Relaxed structures: Fm-3m LiBr(110) on Ia-3 Gd2O3(110)

4 cells of LiBr(110) on 1 of Gd2O3(110), with [1-11] along [1-1-1]; the film is strained by −1.5% and −1.5% in the plane and +1.1% along its normal. The learned potential PET-MAD placed the film on the substrate, for up to three pairs of terminations. DFT then relaxed up to 6 Å on each side of the interface, with the rest of the substrate held and the rest of the film rigid, and the same atoms of each slab alone.

The interface (40 Br, 40 Gd, 40 Li and 60 O atoms), relaxed in r2SCAN+rVV10:
180
Lattice="9.281 0 0 -3.0936 8.7502 0 0 0 50.4" pbc="T T F"
O 0.876 4.303 6.819
O 3.855 2.333 6.885
Gd 4.344 0.209 7.018
O 6.716 5.975 7.05
O 2.48 7.079 7.099
Gd 1.564 2.264 7.193
Gd 4.66 6.597 7.208
O 2.286 0.023 7.42
O -0.645 2.017 7.39
Gd -1.237 4.229 7.355
Gd 1.751 5.41 8.512
O 5.312 7.934 8.726
O 5.322 0.85 8.801
O 4.087 5.288 8.79
Gd -1.749 7.345 8.803
Gd 4.469 3.035 8.894
O 6.683 3.417 9.024
O -0.466 5.474 9.038
Gd 7.563 1.28 9.125
O 2.132 3.162 9.093
O -0.739 8.64 10.437
O 2.097 6.539 10.517
Gd 4.433 6.73 10.563
O -0.471 2.337 10.695
Gd 4.632 0 10.788
Gd -1.538 4.38 10.776
O 6.663 6.421 10.836
Gd 1.75 2.035 11.002
O 4.095 2.215 11.011
O 6.93 0.077 11.094
O 6.676 3.268 12.448
Gd -1.353 7.519 12.376
O -0.489 5.319 12.542
O 4.104 5.64 12.46
Gd 7.928 1.368 12.614
Gd 1.741 5.743 12.614
O 2.084 3.5 12.685
O 0.856 0.821 12.78
O 0.856 7.937 12.767
Gd 4.447 3.418 12.851
O 3.95 8.743 14.189
Gd 7.54 4.512 14.271
O -2.355 6.801 14.283
O 3.833 1.873 14.414
Gd 1.547 2.188 14.508
Gd 4.641 6.563 14.508
O -0.739 2.502 14.603
O 2.355 6.324 14.733
Gd 1.741 8.613 14.746
O 5.331 4.383 14.828
Gd 7.928 0.957 16.165
O 2.238 3.554 16.237
O -0.856 5.189 16.249
O 1.01 0.875 16.331
Gd 4.447 3.007 16.403
Gd -1.741 7.382 16.403
O 0.489 7.807 16.474
O 5.699 1.107 16.569
Gd 1.353 5.606 16.64
O 5.177 7.485 16.556
O 5.448 4.3 17.978
O 8.271 2.14 18.072
Gd 1.353 2.325 18.06
O 2.605 6.7 18.203
Gd 4.641 0 18.297
Gd -1.547 4.375 18.297
O 3.582 2.05 18.392
Gd 4.835 6.426 18.535
O -2.083 6.61 18.522
O 0.739 4.45 18.617
O 1.022 1.274 20.048
Gd 4.827 3.139 19.962
O 0.476 7.66 20.033
O 5.692 0.932 20.151
Gd 7.927 1.363 20.166
Gd 1.735 5.748 20.186
O 5.176 7.888 20.225
O 7.042 3.549 20.318
O 3.934 5.197 20.331
Gd -1.757 7.807 20.403
O 0.881 4.333 21.78
Gd 4.424 0.129 21.891
O 3.826 2.399 21.869
O 6.892 6.266 21.969
Gd 1.553 2.171 22.146
Gd 4.583 6.569 22.074
O 2.302 6.881 22.167
O 8.548 1.858 22.304
Gd -1.37 4.235 22.291
O -0.888 8.71 22.45
O 3.995 5.176 23.646
Gd 1.692 5.267 23.712
O 6.694 3.296 23.823
O 5.278 0.808 23.946
Gd -1.789 7.337 23.886
O 5.293 7.812 23.925
Gd 4.45 3.059 23.959
Gd 7.44 1.147 24.067
O -0.587 5.502 24.093
O 2.116 3.1 24.153
Li 4.509 6.396 25.067
Li 7.651 4.335 25.276
Li 4.754 0.146 25.641
Li 1.685 2.584 25.865
Br 2.304 0.114 26.119
Br 2.246 6.576 26.224
Br -0.728 2.215 26.392
Br 5.342 4.4 26.461
Br 5.329 1.034 28.021
Br -0.859 5.441 28.111
Br 5.339 7.629 28.115
Br 2.246 3.243 28.204
Li 3.815 5.437 28.331
Li 0.639 7.521 28.33
Li 0.632 0.953 28.411
Li 6.829 3.272 28.351
Li 3.788 2.118 30.031
Li 0.631 4.348 30.002
Li 6.857 6.498 29.951
Li 3.797 8.666 29.962
Br 8.391 2.135 30.124
Br 2.233 6.518 30.103
Br -0.848 8.692 30.104
Br 5.316 4.313 30.161
Li 0.677 1.037 32.043
Br 5.317 1.037 32.043
Br 2.224 3.224 32.043
Li 6.864 3.224 32.043
Br -0.87 5.412 32.043
Li 3.771 5.412 32.043
Li 0.677 7.599 32.043
Br 5.318 7.599 32.043
Li 3.771 2.13 33.988
Br 8.411 2.13 33.988
Li 0.677 4.318 33.988
Br 5.318 4.318 33.988
Br 2.224 6.505 33.988
Li 6.864 6.505 33.988
Br -0.87 8.693 33.988
Li 3.771 8.693 33.988
Li 0.677 1.037 35.933
Br 5.317 1.037 35.933
Br 2.224 3.224 35.933
Li 6.864 3.224 35.933
Br -0.87 5.412 35.933
Li 3.771 5.412 35.933
Li 0.677 7.599 35.933
Br 5.318 7.599 35.933
Li 3.771 2.13 37.877
Br 8.411 2.13 37.877
Li 0.677 4.318 37.877
Br 5.318 4.318 37.877
Br 2.224 6.505 37.877
Li 6.864 6.505 37.877
Br -0.87 8.693 37.877
Li 3.771 8.693 37.877
Li 0.672 1.038 39.721
Li 6.859 3.226 39.721
Li 3.766 5.413 39.721
Li 0.672 7.601 39.721
Br 5.316 1.035 39.806
Br 2.223 3.223 39.806
Br -0.871 5.41 39.806
Br 5.316 7.598 39.806
Br 8.408 2.131 41.699
Br 5.315 4.319 41.699
Br 2.221 6.506 41.699
Br -0.873 8.694 41.699
Li 3.77 2.132 41.922
Li 0.676 4.319 41.922
Li 6.864 6.507 41.922
Li 3.77 8.695 41.922
Li 0.676 1.043 43.352
Li 6.864 3.231 43.352
Li 3.77 5.419 43.352
Li 0.676 7.606 43.352
Br 5.316 1.038 43.729
Br 2.222 3.226 43.729
Br -0.872 5.413 43.729
Br 5.316 7.601 43.729

The strained slab of Fm-3m LiBr(110) alone (40 Br and 40 Li atoms), relaxed in r2SCAN+rVV10:
80
Lattice="9.281 0 0 -3.0936 8.7502 0 0 0 30.72" pbc="T T F"
Br 8.391 2.098 6.594
Br 5.298 4.286 6.594
Br 2.204 6.473 6.594
Br -0.889 8.661 6.594
Li 3.749 2.098 6.966
Li 0.655 4.286 6.966
Li 6.843 6.473 6.966
Li 3.749 8.661 6.966
Li 0.661 1.01 8.4
Li 6.848 3.197 8.4
Li 3.754 5.385 8.4
Li 0.661 7.572 8.4
Br 5.301 1.009 8.622
Br 2.208 3.196 8.622
Br -0.886 5.384 8.622
Br 5.301 7.572 8.622
Br 8.397 2.099 10.512
Br 5.303 4.286 10.512
Br 2.21 6.474 10.512
Br -0.884 8.661 10.512
Li 3.755 2.102 10.592
Li 0.661 4.289 10.592
Li 6.848 6.477 10.592
Li 3.755 8.665 10.592
Li 0.664 1.004 12.441
Br 5.304 1.004 12.441
Br 2.211 3.192 12.441
Li 6.851 3.192 12.441
Br -0.883 5.38 12.441
Li 3.757 5.38 12.441
Li 0.664 7.567 12.441
Br 5.304 7.567 12.441
Li 3.757 2.098 14.385
Br 8.398 2.098 14.385
Li 0.664 4.286 14.385
Br 5.304 4.286 14.385
Br 2.211 6.473 14.385
Li 6.851 6.473 14.385
Br -0.883 8.661 14.385
Li 3.757 8.661 14.385
Li 0.664 1.004 16.33
Br 5.304 1.004 16.33
Br 2.211 3.192 16.33
Li 6.851 3.192 16.33
Br -0.883 5.38 16.33
Li 3.757 5.38 16.33
Li 0.664 7.567 16.33
Br 5.304 7.567 16.33
Li 3.757 2.098 18.275
Br 8.398 2.098 18.275
Li 0.664 4.286 18.275
Br 5.304 4.286 18.275
Br 2.211 6.473 18.275
Li 6.851 6.473 18.275
Br -0.883 8.661 18.275
Li 3.757 8.661 18.275
Li 0.659 1.006 20.118
Li 6.846 3.193 20.118
Li 3.752 5.381 20.118
Li 0.659 7.569 20.118
Br 5.303 1.003 20.203
Br 2.209 3.19 20.203
Br -0.884 5.378 20.203
Br 5.303 7.565 20.203
Br 8.395 2.099 22.096
Br 5.301 4.286 22.096
Br 2.208 6.474 22.096
Br -0.886 8.662 22.096
Li 3.756 2.1 22.319
Li 0.663 4.287 22.319
Li 6.85 6.475 22.319
Li 3.757 8.662 22.319
Li 0.663 1.011 23.749
Li 6.85 3.199 23.749
Li 3.757 5.386 23.749
Li 0.663 7.574 23.749
Br 5.303 1.006 24.126
Br 2.209 3.194 24.126
Br -0.885 5.381 24.126
Br 5.302 7.569 24.126

The interface (40 Br, 40 Gd, 40 Li and 60 O atoms), relaxed in r2SCAN+rVV10:
180
Lattice="9.281 0 0 -3.0936 8.7502 0 0 0 50.4" pbc="T T F"
O 5.227 0.868 6.688
O 5.501 8.121 6.728
Gd 1.771 5.185 6.76
O 3.972 5.198 6.806
O -0.416 5.6 6.918
Gd 4.447 2.975 6.955
O 2.098 3.131 7.032
Gd -1.784 7.336 6.959
Gd 7.387 1.198 7.111
O 6.569 3.303 7.094
Gd 4.451 6.703 8.307
O -0.764 8.646 8.287
O 2.084 6.516 8.429
Gd -1.507 4.33 8.544
O -0.491 2.303 8.58
Gd 1.518 8.736 8.608
O 6.686 6.398 8.715
Gd 1.705 2.024 8.888
O 6.862 0.111 8.953
O 4.056 2.179 8.955
O 4.108 5.671 10.329
Gd -1.333 7.495 10.31
O 6.68 3.291 10.351
O -0.475 5.331 10.44
Gd 7.919 1.392 10.517
Gd 1.743 5.739 10.526
O 2.074 3.516 10.588
O 0.865 0.794 10.689
Gd 4.456 3.443 10.747
O 0.834 7.917 10.673
O 3.95 8.743 12.037
Gd 7.54 4.512 12.119
O -2.355 6.801 12.132
O 3.833 1.873 12.262
Gd 1.547 2.188 12.357
Gd 4.641 6.563 12.357
O -0.739 2.502 12.451
O 2.355 6.324 12.581
Gd 1.741 8.613 12.594
O 5.331 4.383 12.676
Gd 7.928 0.957 14.013
O 2.238 3.554 14.085
O -0.856 5.189 14.098
O 1.01 0.875 14.179
Gd 4.447 3.007 14.251
Gd -1.741 7.382 14.251
O 0.489 7.807 14.323
O 5.699 1.107 14.417
O 5.177 7.485 14.404
Gd 1.353 5.606 14.489
O 5.448 4.3 15.826
O 8.271 2.14 15.92
Gd 1.353 2.325 15.908
Gd 4.641 0 16.145
Gd -1.547 4.375 16.145
O 2.605 6.7 16.051
O 3.582 2.05 16.24
Gd 4.835 6.426 16.383
O -2.083 6.61 16.37
O 0.739 4.45 16.465
Gd 4.835 3.144 17.802
O 1.01 1.265 17.887
O 0.489 7.643 17.874
O 5.699 0.943 17.968
Gd 7.928 1.368 18.04
Gd 1.741 5.743 18.04
O 5.177 7.875 18.112
O 7.043 3.562 18.193
O 3.95 5.196 18.206
Gd -1.741 7.794 18.277
O 0.839 4.369 19.596
Gd 4.448 0.147 19.712
O 3.84 2.436 19.721
Gd 1.553 2.191 19.912
O 6.933 6.251 19.854
Gd 4.644 6.561 19.932
O 2.373 6.892 19.982
O 8.536 1.956 20.167
Gd -1.34 4.234 20.154
O 2.23 0.011 20.261
Gd 1.783 5.374 21.568
O 5.316 0.864 21.709
O 4.126 5.257 21.746
O 5.306 7.922 21.699
Gd 4.441 3.024 21.871
Gd -1.759 7.38 21.856
O 2.101 3.108 21.958
O 6.694 3.472 21.969
O -0.479 5.468 22.003
Gd 7.545 1.238 22.112
O 2.153 6.745 23.189
O -0.843 8.736 23.415
Gd 4.405 6.772 23.488
O -0.463 2.384 23.614
Gd -1.53 4.418 23.612
Gd 4.683 0.004 23.747
Gd 1.779 2.028 23.827
O 6.66 6.362 23.81
O 6.927 0.132 24.047
O 4.032 2.255 23.989
Li -1.604 7.608 24.873
Li 7.9 1.343 25.082
Li 4.61 2.909 25.608
Br 3.454 5.133 25.858
Br 6.935 3.472 26.266
Br 0.567 7.636 26.275
Br 0.807 1.333 26.48
Li 2.08 3.485 27.128
Br 6.849 0.188 28.189
Br 3.885 2.341 28.203
Br 6.788 6.748 28.226
Li 2.261 0.003 28.291
Li 2.149 6.878 28.271
Li 5.376 4.647 28.369
Li 8.317 2.351 28.453
Br 0.554 4.612 28.456
Li 5.282 7.873 30.003
Li 5.401 1.22 30.143
Br 3.721 5.668 30.146
Br 0.676 1.293 30.221
Br 6.809 3.479 30.246
Li -1.023 5.765 30.182
Br 0.655 7.882 30.229
Li 2.154 3.522 30.318
Li 2.185 0.214 32.165
Br 6.825 0.214 32.165
Br 3.732 2.401 32.165
Li 8.372 2.401 32.165
Br 0.638 4.589 32.165
Li 5.279 4.589 32.165
Li 2.185 6.776 32.165
Br 6.825 6.776 32.165
Br 0.638 1.307 34.109
Li 5.279 1.307 34.109
Li 2.185 3.495 34.109
Br 6.825 3.495 34.109
Li -0.909 5.683 34.109
Br 3.732 5.683 34.109
Br 0.638 7.87 34.109
Li 5.278 7.87 34.109
Li 2.185 0.214 36.054
Br 6.825 0.214 36.054
Br 3.732 2.401 36.054
Li 8.372 2.401 36.054
Br 0.638 4.589 36.054
Li 5.279 4.589 36.054
Li 2.185 6.776 36.054
Br 6.825 6.776 36.054
Br 0.638 1.307 37.999
Li 5.279 1.307 37.999
Li 2.185 3.495 37.999
Br 6.825 3.495 37.999
Li -0.909 5.683 37.999
Br 3.732 5.683 37.999
Br 0.638 7.87 37.999
Li 5.278 7.87 37.999
Li 2.18 0.215 39.842
Li 8.367 2.403 39.842
Li 5.274 4.59 39.842
Li 2.18 6.778 39.842
Br 6.824 0.212 39.927
Br 3.73 2.4 39.927
Br 0.637 4.587 39.927
Br 6.824 6.775 39.927
Br 0.635 1.308 41.82
Br 6.823 3.496 41.82
Br 3.729 5.683 41.82
Br 0.635 7.871 41.82
Li 5.278 1.309 42.043
Li 2.184 3.497 42.043
Li -0.91 5.684 42.043
Li 5.278 7.872 42.043
Li 2.184 0.221 43.473
Li 8.371 2.408 43.473
Li 5.278 4.596 43.473
Li 2.184 6.783 43.473
Br 6.824 0.215 43.85
Br 3.73 2.403 43.85
Br 0.636 4.59 43.85
Br 6.824 6.778 43.85
